Relaxed structures: amorphous H42B27N23C8 at 1.964 g/cm³

A learned potential made each cell by melting and quenching, and DFT then relaxed it at 0 K.

A cell of the glass, at a fixed density (B39C11H60N33), relaxed in r2SCAN+rVV10:
143
Lattice="9.6909 0 0 0 9.6909 0 0 0 9.6909" pbc="T T T"
B 3.733 3.941 0.082
N 3.369 5.375 0.124
H 8.536 4.554 0.615
N 1.853 7.23 0.568
C 7.62 9.58 0.592
N 5.608 1.775 0.727
H 7.097 3.546 0.765
H 5.651 5.25 0.802
C 6.659 5.653 0.819
B 2.977 8.076 0.835
B 9.131 0.363 0.926
B 0.473 7.712 0.881
H 9.025 2.595 1.005
N 2.809 9.509 0.981
N 3.484 3.005 1.148
C 7.558 4.473 1.095
N 4.274 7.462 1.053
B 6.654 0.949 1.225
B 3.948 6.081 1.236
H 7.402 8.665 1.166
H 9.662 5.747 1.428
H 6.676 6.375 1.645
N 0.403 9.08 1.622
B 2.15 2.947 1.722
B 4.786 2.553 1.761
H 8.462 6.755 1.841
B 1.728 0.282 1.946
N 1.337 1.785 1.854
B 9.506 1.906 1.883
N 9.473 6.643 1.876
H 5.303 9.273 1.854
B 4.97 8.175 2.069
H 7.728 4.341 2.168
H 5.426 3.458 2.254
N 1.648 4.268 2.261
H 4.083 0.718 2.478
H 0.014 8.904 2.544
N 6.966 1.134 2.633
N 3.949 5.549 2.579
N 4.52 1.527 2.93
B 2.544 5.258 2.926
B 8.354 1.237 2.991
B 0.456 4.217 2.993
B 9.036 3.024 3.169
B 0.324 6.614 3.33
N 1.835 6.578 3.41
H 2.404 7.412 3.441
N 5.221 7.593 3.353
H 7.538 8.106 3.425
B 4.693 6.301 3.525
C 2.164 9.561 3.489
B 5.875 1.242 3.585
H 3.827 1.896 3.57
H 3.076 8.953 3.563
H 6.449 3.998 3.848
H 2.038 2.701 3.996
H 9.559 7.508 3.988
H 2.364 0.748 4.087
N 0.255 5.21 4.085
H 1.387 9.04 4.057
H 5.636 9.665 4.181
H 2.554 4.767 4.272
N 8.615 0.797 4.427
B 6.464 5.016 4.44
N 7.369 8.21 4.423
N 8.559 3.243 4.503
B 5.765 8.419 4.514
H 6.031 1.822 4.627
H 4.486 4.662 4.639
B 1.623 5.674 4.641
N 5.063 5.5 4.768
N 7.603 5.64 4.911
H 4.172 2.899 5.023
C 2.009 2.712 5.08
B 8.895 4.645 5.068
B 8.065 9.38 5.084
B 8.691 2.021 5.206
B 7.785 7.007 5.296
H 3.824 0.505 5.377
H 1.656 1.752 5.416
H 1.277 3.44 5.394
C 3.334 3.037 5.717
H 5.679 3.301 5.825
H 0.94 0.342 5.863
N 3.747 7.313 5.888
N 1.677 6.028 6.05
B 4.511 6.138 6.045
B 4.828 8.406 6.026
H 3.32 4.059 6.084
H 7.35 1.753 6.218
N 4.099 0.123 6.28
H 9.307 2.06 6.28
B 2.402 7.281 6.337
H 9.567 7.516 6.315
H 6.833 4.3 6.398
N 9.415 4.503 6.494
H 3.553 2.412 6.575
C 8.493 7.565 6.551
C 8.113 9.047 6.597
H 4.824 0.742 6.686
N 6.147 3.59 6.686
C 1.358 0.268 6.852
B 0.816 5.361 6.978
H 7.118 9.14 7.034
H 5.472 8.212 7.056
H 8.843 9.647 7.117
B 2.865 0.194 7.216
B 6.886 2.321 7.185
B 9.362 3.234 7.233
N 4.661 5.492 7.286
B 1.737 8.474 7.279
H 8.377 7.014 7.476
B 5.159 4.226 7.667
N 0.859 2.723 7.92
H 2.923 8.705 7.873
N 5.965 1.488 7.962
N 8.078 2.916 8.03
B 1.207 1.259 8.134
H 4.149 5.936 8.052
H 6.316 0.576 8.221
H 1.182 8.023 8.23
H 3.216 2.041 8.333
H 7.057 5.654 8.381
N 2.782 1.138 8.487
B 1.516 3.788 8.491
H 7.786 3.794 8.463
H 9.001 0.651 8.555
C 1.079 5.278 8.563
H 8.31 2.332 8.835
H 2.638 3.525 8.809
N 4.853 3.529 8.842
H 6.196 7.087 8.942
H 0.357 9.271 8.947
H 0.054 5.364 8.954
N 0.134 0.57 9.147
B 5.455 2.208 9.093
C 6.965 6.36 9.214
H 7.49 9.268 9.244
H 4.46 9.501 9.177
H 7.92 6.882 9.292
B 3.445 0.324 9.543
B 2.104 6.011 9.514
H 9.444 7.714 9.597

A cell of the glass, at a fixed density (B38C12H60N32), relaxed in r2SCAN+rVV10:
142
Lattice="9.6523 0 0 0 9.6523 0 0 0 9.6523" pbc="T T T"
B 5.509 1.763 0.076
N 3.821 6.485 0.061
B 0.725 3.02 0.265
N 2.207 2.504 0.417
H 1.54 8.089 0.416
B 9.598 0.554 0.491
H 2.766 3.356 0.478
N 9.211 1.958 0.612
N 4.725 4.086 0.55
H 6.812 0.066 0.709
B 4.152 5.285 0.778
H 9.496 6.274 0.84
H 8.269 8.232 0.776
B 5.789 3.061 0.984
H 7.727 4.249 1.021
H 5.369 8.697 0.985
B 3.551 0.087 1.059
H 0.571 3.892 1.091
C 6.79 6.39 1.203
H 2.378 2.053 1.314
H 6.115 5.566 1.322
B 3.946 7.168 1.271
C 7.236 3.46 1.604
B 0.959 8.128 1.594
C 4.454 8.568 1.564
N 9.631 9.345 1.579
H 7.725 6.12 1.689
C 0.385 6.643 1.706
H 3.638 1.06 1.751
H 1.196 5.925 1.833
H 6.445 7.257 1.753
B 8.421 2.418 1.913
H 7.143 0.722 2.158
N 3.811 5.892 2.177
H 2.83 5.668 2.348
H 2.564 3.814 2.395
H 7.175 4.017 2.545
H 9.411 6.524 2.597
H 4.721 8.761 2.604
N 7.898 1.131 2.708
H 9.21 2.888 2.689
H 2.448 9.447 2.664
B 9.113 0.264 2.773
C 1.982 8.457 2.792
H 1.358 2.645 2.851
H 2.727 7.696 2.961
H 4.462 1.965 3.209
H 6.288 8.095 3.212
C 2.011 3.436 3.252
H 5.977 4.234 3.36
H 0.181 4.624 3.378
B 4.652 5.886 3.447
H 5.426 6.748 3.368
H 7.965 8.391 3.567
H 8.074 5.665 3.789
N 0.112 0.01 3.994
B 7.356 1.643 4.044
H 6.684 2.617 3.972
C 1.09 4.439 3.953
H 1.588 5.412 4.025
C 6.984 8.261 4.017
B 1.057 8.57 3.994
N 4.037 2.056 4.127
N 5.376 4.663 4.072
H 3.743 6.151 4.294
H 3.847 8.496 4.344
H 6.326 0.91 4.414
B 2.828 2.713 4.365
H 4.784 3.864 4.363
N 7.734 5.735 4.74
H 4.456 1.53 4.885
H 9.626 7.12 5.004
B 6.594 9.424 4.984
B 9.396 0.614 5.214
N 8.335 1.683 5.167
B 6.272 5.25 5.212
H 1.649 6.765 5.166
B 7.153 7.185 5.159
C 0.951 7.589 5.173
H 8.742 2.621 5.278
N 3.735 8.132 5.289
H 5.391 9.353 5.255
B 0.883 3.824 5.404
B 4.213 6.666 5.426
H 2.735 8.2 5.473
C 2.072 2.844 5.727
N 5.699 6.565 5.732
B 8.23 4.79 5.826
H 1.68 1.86 5.994
H 2.394 5.447 6.14
N 9.335 3.949 6.153
N 7.399 9.497 6.235
N 6.849 4.464 6.334
H 3.939 4.655 6.261
B 4.521 8.986 6.311
N 0.467 0.207 6.378
C 3.443 5.625 6.357
B 7.892 8.187 6.361
N 4.101 0.667 6.635
B 7.585 1.346 6.608
H 2.654 3.097 6.613
B 0.825 8.395 6.562
H 3.143 0.705 6.98
N 6.26 2.053 6.967
B 5.83 7.001 7.165
N 9.038 7.793 7.243
B 4.949 1.563 7.354
B 6.563 3.425 7.414
H 3.489 5.851 7.419
B 9.101 6.28 7.426
H 2.814 7.88 7.444
N 5.005 8.14 7.398
B 0.041 0.8 7.575
N 8.686 1.786 7.583
B 9.079 3.248 7.615
B 7.575 5.343 7.577
N 1.911 8.285 7.635
N 0.683 5.908 7.94
H 2.158 1.68 7.985
H 5.432 4.019 7.999
H 1.308 6.712 8.048
N 6.61 6.345 8.147
N 7.763 3.957 8.213
H 5.004 8.604 8.295
N 0.575 3.498 8.5
B 1.224 4.718 8.496
N 4.345 2.062 8.635
B 8.983 8.427 8.552
H 4.046 6.802 8.786
H 6.194 9.489 8.773
N 0.267 9.602 8.828
B 1.798 8.995 8.881
H 7.427 0.96 8.984
B 2.846 1.607 8.972
B 5.084 3.322 9.014
H 2.26 4.852 9.073
H 7.756 3.859 9.218
H 8.635 2.065 9.406
B 7.111 6.874 9.417
N 2.822 0.171 9.509
C 6.521 0.604 9.462
N 8.096 7.904 9.485

A cell of the glass, at a fixed density (B38C11H59N33), relaxed in r2SCAN+rVV10:
141
Lattice="9.6553 0 0 0 9.6553 0 0 0 9.6553" pbc="T T T"
H 0.642 5.21 0.021
H 2.606 6.341 0.213
N 8.79 6.992 0.162
B 5.273 7.104 0.191
C 4.845 0.425 0.328
C 7.403 9.274 0.391
H 8.073 0.446 0.558
N 1.123 8.524 0.788
B 4.466 8.621 0.8
H 2.992 0.834 0.947
H 5.034 2.501 0.906
H 1.488 2.636 0.893
H 5.701 8.077 0.918
B 0.839 0.419 1.128
N 8.534 2.629 1.115
C 1.942 3.595 1.066
H 4.917 5.152 1.107
H 3.002 3.379 1.248
B 7.633 3.753 1.166
H 8.688 5.034 1.183
N 4.843 6.154 1.19
B 8.253 6.163 1.247
B 0.188 7.48 1.335
C 5.138 1.504 1.356
H 7.164 8.999 1.421
H 0.774 6.467 1.602
N 2.305 0.66 1.681
H 6.161 1.432 1.728
N 3.551 8.085 1.835
H 1.486 4.004 1.958
B 3.776 6.673 1.989
B 2.254 8.771 1.999
H 4.518 1.5 2.245
H 9.191 7.896 2.238
N 9.583 0.682 2.28
B 8.718 1.807 2.295
H 3.094 4.789 2.311
N 7.34 6.451 2.259
N 6.938 4.085 2.384
H 7.158 7.413 2.499
N 2.991 5.723 2.663
H 5.806 9.056 2.819
B 6.626 5.408 2.932
B 2.649 1.229 3.015
H 4.546 3.088 3.044
H 1.1 2.589 3.122
H 9.463 4.689 3.055
H 0.888 6.305 3.416
N 1.493 8.8 3.37
B 0.385 0.093 3.504
N 8.019 2.133 3.51
B 7.081 3.205 3.491
H 3.579 0.79 3.606
N 1.948 2.309 3.597
H 4.616 4.782 3.659
B 2.218 5.895 3.843
B 0.334 5.29 3.941
C 5.749 9.15 3.902
H 5.738 0.563 4.13
B 4.736 3.485 4.147
H 7.85 8.648 4.123
H 4.786 8.731 4.192
B 5.588 5.211 4.325
B 2.448 3.329 4.43
N 1.682 4.613 4.451
N 6.196 3.525 4.62
H 6.744 7.373 4.603
B 2.009 8.255 4.585
C 6.889 8.448 4.599
N 2.629 6.998 4.739
N 9.538 0.592 4.788
B 8.381 1.483 4.754
H 8.042 5.724 4.881
N 3.695 3.262 5.158
C 9.095 5.897 5.17
H 2.578 0.305 5.269
H 9.175 6.986 5.266
N 4.951 6.027 5.447
H 6.974 8.77 5.634
B 3.71 6.736 5.673
N 1.978 9.247 5.716
B 6.447 2.699 5.822
B 1.301 4.555 5.848
B 0.805 0.577 5.898
H 4.041 0.921 5.899
N 7.543 1.778 5.862
N 0.136 3.729 6.201
H 5.598 6.169 6.214
H 5.063 9.261 6.381
B 4.137 3.217 6.538
B 9.172 5.051 6.496
C 4.194 0.185 6.692
H 7.638 1.271 6.732
N 5.465 2.773 6.802
N 1.984 5.241 6.834
N 0.853 1.435 7.015
N 3.367 7.401 7.014
B 2.899 8.96 6.984
B 0.06 2.658 7.141
H 8.386 7.679 7.062
H 7.269 4.039 7.228
H 0.701 7.534 7.332
H 7.578 9.195 7.407
H 9.308 9.117 7.484
H 4.502 0.738 7.561
H 4.19 7.457 7.603
H 5.653 2.279 7.667
N 3.386 3.443 7.719
B 2.371 6.388 7.687
C 8.4 8.556 7.711
H 5.978 7.571 7.791
B 2.342 4.37 7.934
N 8.814 5.407 7.857
H 5.447 5.89 8.039
H 6.033 9.351 8.134
B 8.001 4.138 8.18
N 1.056 7.123 8.197
N 8.897 2.915 8.311
N 2.133 9.301 8.255
B 1.572 1.056 8.351
H 3.762 2.979 8.536
H 7.029 6.398 8.494
C 5.995 6.731 8.489
H 1.31 3.855 8.567
H 2.361 1.851 8.744
B 9.527 6.272 8.694
H 6.591 1.442 8.796
B 1.511 8.344 9.026
B 6.211 0.309 9.139
H 9.424 0.385 9.069
C 2.837 5.646 9.058
H 6.458 3.26 9.23
H 3.848 5.309 9.165
B 8.162 8.232 9.243
H 4.058 0.781 9.305
H 4.235 7.85 9.388
N 0.412 1.073 9.466
B 9.146 2.265 9.513
N 7.029 4.089 9.453
H 6.399 4.884 9.47
B 1.682 4.588 9.559

A cell of the glass, at a fixed density (B39C11H60N33), relaxed in r2SCAN+rVV10:
143
Lattice="9.6909 0 0 0 9.6909 0 0 0 9.6909" pbc="T T T"
C 9.111 1.348 0.145
H 0.313 1.958 0.096
H 3.265 3.401 0.122
H 7.647 3.575 0.073
H 5.605 8.258 0.09
C 5.915 1.338 0.26
H 7.339 5.584 0.335
B 1.235 7.162 0.384
B 3.695 7.609 0.383
C 3.841 4.239 0.529
B 0.421 4.711 0.465
N 1.631 5.595 0.457
C 3.328 0.752 0.726
N 2.404 8.036 0.733
H 1.021 0.046 0.825
H 3.046 1.779 0.919
H 6.591 1.894 0.918
H 0.249 7.483 0.946
N 4.94 8.34 0.873
H 8.051 8.684 0.905
B 2.17 9.436 0.892
B 4.865 0.416 1.129
H 4.658 3.761 1.077
H 8.754 1.21 1.162
H 4.996 5.688 1.277
B 2.817 5.137 1.437
B 7.114 5.594 1.503
H 6.527 3.528 1.717
H 8.611 7.094 1.687
N 9.607 4.291 1.876
H 3.307 6.134 1.918
N 5.679 6.086 1.902
B 5.648 7.561 1.985
H 7.558 0.295 2.214
N 6.993 4.245 2.269
N 8.193 6.374 2.272
B 1.085 3.519 2.415
H 5.762 1.675 2.484
N 5.404 0.728 2.617
N 0.953 2.139 2.567
N 2.322 4.246 2.621
B 8.314 3.753 2.752
B 9.269 5.479 2.823
H 1.435 8.89 2.777
B 2.094 1.381 2.932
H 1.263 6.713 2.905
N 6.502 8.134 2.878
B 9.425 1.531 2.963
B 3.54 3.405 3.017
H 3.796 8.505 2.99
B 6.705 9.602 2.955
H 9.354 0.374 3.151
N 3.346 2.025 3.164
B 5.855 5.047 3.201
N 8.355 2.394 3.355
C 1.998 9.595 3.393
B 7.507 7.144 3.483
B 4.28 0.914 3.642
N 4.685 4.136 3.558
N 0.744 6.122 3.565
H 8.624 4.732 3.722
C 3.42 9.213 3.731
B 1.695 4.913 3.986
N 8.692 7.928 4.131
C 6.61 5.98 4.286
H 1.369 9.629 4.283
B 7.544 1.8 4.384
H 0.877 4.062 4.371
N 7.177 0.323 4.509
B 0.22 7.208 4.636
H 3.477 8.656 4.662
H 5.869 6.585 4.823
B 4.046 4.414 4.857
H 1.133 7.936 4.904
N 4.894 1.388 5.043
N 2.777 5.107 4.981
B 8.006 8.792 5.007
H 7.117 5.382 5.053
H 5.363 8.839 5.061
H 2.437 2.533 5.257
B 5.842 0.208 5.359
N 6.94 2.693 5.364
B 5.518 2.714 5.465
H 2.343 0.79 5.655
H 4.096 1.287 5.675
H 0.891 1.799 5.656
H 8.861 3.839 5.746
H 4.523 6.448 5.796
C 1.959 1.781 5.867
H 9.455 5.443 5.894
N 4.768 3.859 6.008
N 9.64 6.443 6.05
B 7.909 3.316 6.218
B 2.665 5.721 6.313
H 2.053 6.96 6.264
H 3.174 8.698 6.261
N 7.787 8.229 6.355
N 4.089 6.152 6.671
B 8.401 6.98 6.671
N 6.023 0.139 6.887
H 2.133 2.02 6.903
H 0.611 3.456 6.904
H 0.353 9.12 6.955
B 4.686 4.79 7.135
B 1.102 6.482 7.078
B 6.559 8.475 7.059
H 6.694 0.829 7.22
H 9.35 1.031 7.169
C 3.616 8.73 7.258
H 4.195 1.383 7.521
N 1.85 5.229 7.522
B 4.622 0.241 7.607
N 7.748 3.115 7.609
N 7.856 6.122 7.629
C 0.22 0.231 7.676
B 4.292 7.336 7.664
N 5.827 7.455 7.75
H 6.892 2.603 7.816
H 1.185 0.701 7.873
B 1.099 3.912 7.878
H 8.444 5.363 7.941
H 2.786 9.015 7.906
H 3.73 4.427 8.005
B 6.505 6.242 7.97
H 1.552 8.175 8.233
N 5.705 5.053 8.303
H 1.882 3.137 8.403
N 1.196 7.244 8.398
H 6.252 4.241 8.561
H 4.887 0.017 8.723
B 8.387 3.546 8.841
B 2.222 6.07 8.76
N 9.644 4.207 8.937
B 9.17 0.036 9.029
B 4.332 5.113 9.003
N 3.713 6.544 8.985
H 7.244 8.881 9.095
H 8.418 7.595 9.206
H 3.349 0.746 9.313
H 6.583 0.832 9.266
H 8.269 1.853 9.357
H 5.339 2.055 9.357
C 8.215 8.608 9.52

A cell of the glass, at a fixed density (B39C12H60N33), relaxed in r2SCAN+rVV10:
144
Lattice="9.7268 0 0 0 9.7268 0 0 0 9.7268" pbc="T T T"
B 3.037 9.712 0.045
N 1.866 8.884 0.345
N 9.228 0.183 0.442
H 7.853 5.431 0.368
H 6.123 4.016 0.471
H 4.576 6.373 0.503
H 4.224 8.048 0.672
N 0.659 6.686 0.776
B 8.127 1.101 0.913
H 0.288 4.484 0.947
N 3.639 0.682 1.133
B 4.321 1.937 1.07
B 0.728 0.001 1.195
H 8.493 2.223 1.263
N 7.377 5.356 1.277
N 6.947 7.794 1.296
H 2.597 5.067 1.379
B 0.347 5.521 1.55
B 1.456 7.718 1.463
H 1.213 1.007 1.629
H 6.346 2.406 1.626
H 7.675 4.554 1.811
B 3.163 5.896 2.012
B 7.184 6.561 1.977
H 5.518 9.417 2.019
H 3.377 0.383 2.068
C 5.366 2.408 2.135
H 9.341 8.26 2.142
N 2.604 7.158 2.243
B 6.721 8.947 2.168
N 7.657 0.418 2.3
H 5.196 3.482 2.293
N 0.539 8.657 2.28
H 1.768 2.418 2.447
H 9.643 3.189 2.483
H 4.204 5.556 2.5
H 8.523 0.2 2.806
H 2.919 3.655 2.809
H 7.273 1.146 2.899
N 0.015 5.464 2.958
H 4.927 7.027 3.13
C 2.471 2.742 3.214
H 6.374 4.514 3.195
H 7.157 6.572 3.178
H 3.26 2.005 3.324
B 9.43 4.014 3.31
B 3.101 7.955 3.332
B 5.34 9.02 3.34
H 6.631 8.519 3.398
H 8.173 3.778 3.531
B 5.631 1.833 3.605
N 4.539 7.855 3.576
H 0.754 1.317 3.723
B 0.715 8.906 3.752
B 9.283 6.401 3.997
N 5.192 0.509 4.107
B 6.89 4.016 4.137
N 2.26 8.79 4.127
N 0.233 0.598 4.206
H 4.495 3.911 4.344
H 3.293 5.113 4.44
N 9.584 7.784 4.376
N 6.379 2.655 4.507
B 1.841 3.077 4.57
N 0.481 3.716 4.627
H 0.769 4.676 4.853
H 1.812 6.218 4.945
C 4.137 4.7 4.999
H 4.895 5.474 5.039
H 7.783 9.49 4.98
H 3.193 1.109 5.068
N 7.19 4.931 5.248
B 8.168 5.97 5.254
B 9.307 0.849 5.427
B 5.389 0.204 5.515
H 4.386 8.047 5.508
B 2.036 8.351 5.476
B 8.842 8.018 5.582
C 2.036 6.819 5.824
N 8.391 9.431 5.808
B 6.472 2.254 5.897
B 9.593 3.29 5.931
C 2.483 2.93 5.96
C 3.21 1.574 6.054
H 3.004 6.487 6.205
N 4.826 8.666 6.21
N 6.303 0.891 6.297
H 4.247 1.769 6.332
N 9.179 2 6.284
B 3.53 4.072 6.295
N 8.311 6.939 6.336
H 5.711 8.172 6.43
B 6.833 4.55 6.546
H 0.21 5.237 6.532
H 1.297 6.654 6.608
N 1.771 9.189 6.627
H 1.732 3.006 6.731
H 5.234 6.083 6.773
N 6.462 3.238 6.919
N 9.597 4.344 6.858
B 7.358 0.03 6.959
B 2.684 0.5 7.056
H 6.874 8.737 7.263
H 7.027 5.292 7.421
H 1.385 8.616 7.378
B 4.364 6.006 7.589
B 4.139 8.667 7.638
C 3.691 4.625 7.8
H 6.176 6.953 7.816
B 9.019 1.849 7.853
H 1.674 5.466 7.89
B 8.263 7.001 7.873
H 1.436 2.47 8.039
N 8.084 0.593 8.15
B 8.955 4.474 8.102
C 3.591 0.217 8.318
H 4.361 0.986 8.31
B 6.797 3.051 8.354
C 3.97 7.297 8.351
H 1.163 0.826 8.528
C 0.739 1.819 8.549
C 2.334 4.871 8.502
N 6.879 7.147 8.513
N 9.278 7.999 8.51
N 8.312 3.17 8.565
H 2.906 7.225 8.616
N 8.923 5.767 8.653
H 6.326 1.933 8.785
H 1.791 3.979 8.787
B 4.475 3.786 8.883
H 6.216 5.002 8.935
B 8.91 9.31 8.96
N 5.921 4.053 9.195
H 1.442 8.536 9.217
H 6.119 0.183 9.298
B 7.079 0.924 9.289
B 9.655 6.817 9.301
H 2.965 2.527 9.374
H 2.487 5.429 9.417
H 0.728 2.119 9.6
H 8.506 3.019 9.567
N 3.892 2.796 9.688
C 4.716 7.349 9.724
B 6.283 7.536 9.707

A cell of the glass, at a fixed density (B37C11H59N32), relaxed in r2SCAN+rVV10:
139
Lattice="9.5797 0 0 0 9.5797 0 0 0 9.5797" pbc="T T T"
H 1.736 1.464 0.017
H 3.725 4.139 0.202
H 4.133 1.176 0.511
N 3.243 8.657 0.706
N 7.002 4.81 0.791
B 4.688 8.136 0.758
B 5.548 4.818 0.887
N 7.417 7.471 0.928
N 1.917 1.331 1.014
B 8.915 7.215 0.953
N 7.76 2.248 1.06
N 2.098 6.488 1.093
B 3.344 0.643 1.204
H 1.215 0.627 1.291
B 7.804 3.68 1.272
N 1.698 3.997 1.25
H 8.821 5.865 1.359
H 6.865 0.046 1.53
B 7.558 6.006 1.509
H 0.145 2.521 1.721
B 2.601 7.684 1.67
B 8.774 1.612 1.84
B 1.442 2.602 1.824
H 8.791 4.05 1.835
H 3.906 5.643 1.764
H 4.002 3.109 1.865
B 1.619 5.319 1.87
N 4.903 5.588 1.898
B 6.754 8.535 1.976
N 9.52 7.771 2.142
N 5.261 8.068 2.12
H 4.754 1.117 2.546
N 9.272 0.614 2.714
N 3.835 0.679 2.653
B 5.538 6.565 2.779
C 3.928 3.165 2.946
H 6.808 3.767 2.921
N 7.126 6.044 2.97
N 1.089 5.702 3.13
N 2.92 7.918 3.148
B 8.858 8.756 3.061
H 3.413 4.09 3.198
B 0.452 6.988 3.178
B 4.308 8.894 3.19
H 6.093 1.912 3.294
N 1.62 2.202 3.282
H 4.934 3.291 3.324
N 7.377 8.492 3.4
H 3.165 6.994 3.521
B 3.22 1.911 3.568
B 7.144 4.665 3.636
B 0.641 1.111 3.763
H 7.732 1.811 3.79
H 1.503 2.986 3.924
H 9.044 3.609 3.887
H 1.046 5.08 3.919
H 1.754 0.057 3.971
B 7.108 7.132 4.04
C 6.734 1.518 4.08
N 0.328 7.927 4.327
B 1.846 8.442 4.313
H 6.049 4.555 4.357
N 5.5 6.748 4.361
N 5.058 9.106 4.447
B 6.568 9.553 4.357
C 8.423 4.267 4.499
H 4.206 4.988 4.601
H 9.088 5.059 4.831
B 5.256 5.383 5.002
C 3.326 1.817 5.144
C 0.066 1.066 5.229
B 5.202 7.937 5.179
H 8.789 0.398 5.289
H 2.4 4.385 5.294
C 6.446 2.162 5.413
H 6.334 3.23 5.382
H 8.176 3.706 5.389
H 3.975 1.009 5.462
H 9.262 2.042 5.509
H 3.73 2.753 5.534
N 7.81 7.039 5.474
H 7.079 9.352 5.457
H 2.364 1.678 5.622
H 7.933 6.029 5.642
H 3.256 7.304 5.582
B 9.233 7.6 5.561
H 1.36 5.726 5.709
C 2.512 8.109 5.706
H 5.552 1.754 5.85
H 0.767 0.787 6.015
H 7.286 1.907 6.07
C 1.915 4.891 6.136
H 3.085 8.968 6.053
H 0.925 2.872 6.398
C 5.429 5.035 6.545
N 5.596 7.825 6.603
H 5.065 4.012 6.656
H 2.763 5.32 6.676
B 6.952 7.466 6.712
N 0.23 7.623 6.855
B 1.659 7.651 6.908
B 1.035 3.87 7.035
H 6.43 5.078 6.993
H 8.768 5.27 7.147
H 8.41 3.571 7.239
H 4.787 5.638 7.186
H 5.702 0.697 7.362
H 2.086 1.344 7.54
H 6.652 2.514 7.496
C 9.134 4.323 7.548
H 8.07 0.446 7.593
B 4.583 0.836 7.739
B 4.955 8.274 7.814
N 3.873 9.217 7.905
B 2.684 2.281 7.95
N 7.59 7.417 7.984
N 4.099 2.156 8.075
H 3.171 6.716 8.057
B 9.029 7.373 8.062
N 2.326 7.266 8.219
H 9.146 1.651 8.298
N 1.923 3.422 8.304
C 8.36 0.92 8.536
N 6.504 2.794 8.464
H 7.025 3.66 8.613
H 9.025 4.417 8.636
B 5.045 3.046 8.681
H 1.711 9.351 8.71
B 2.743 8.745 8.769
H 1.312 5.317 8.982
H 8.837 0.141 9.149
N 5.4 7.794 9.13
B 6.806 7.519 9.188
B 1.468 6.644 9.319
N 0.097 7.14 9.284
B 7.149 1.602 9.356
B 1.691 4.172 9.402
H 6.215 0.864 9.576
N 4.709 4.08 9.565
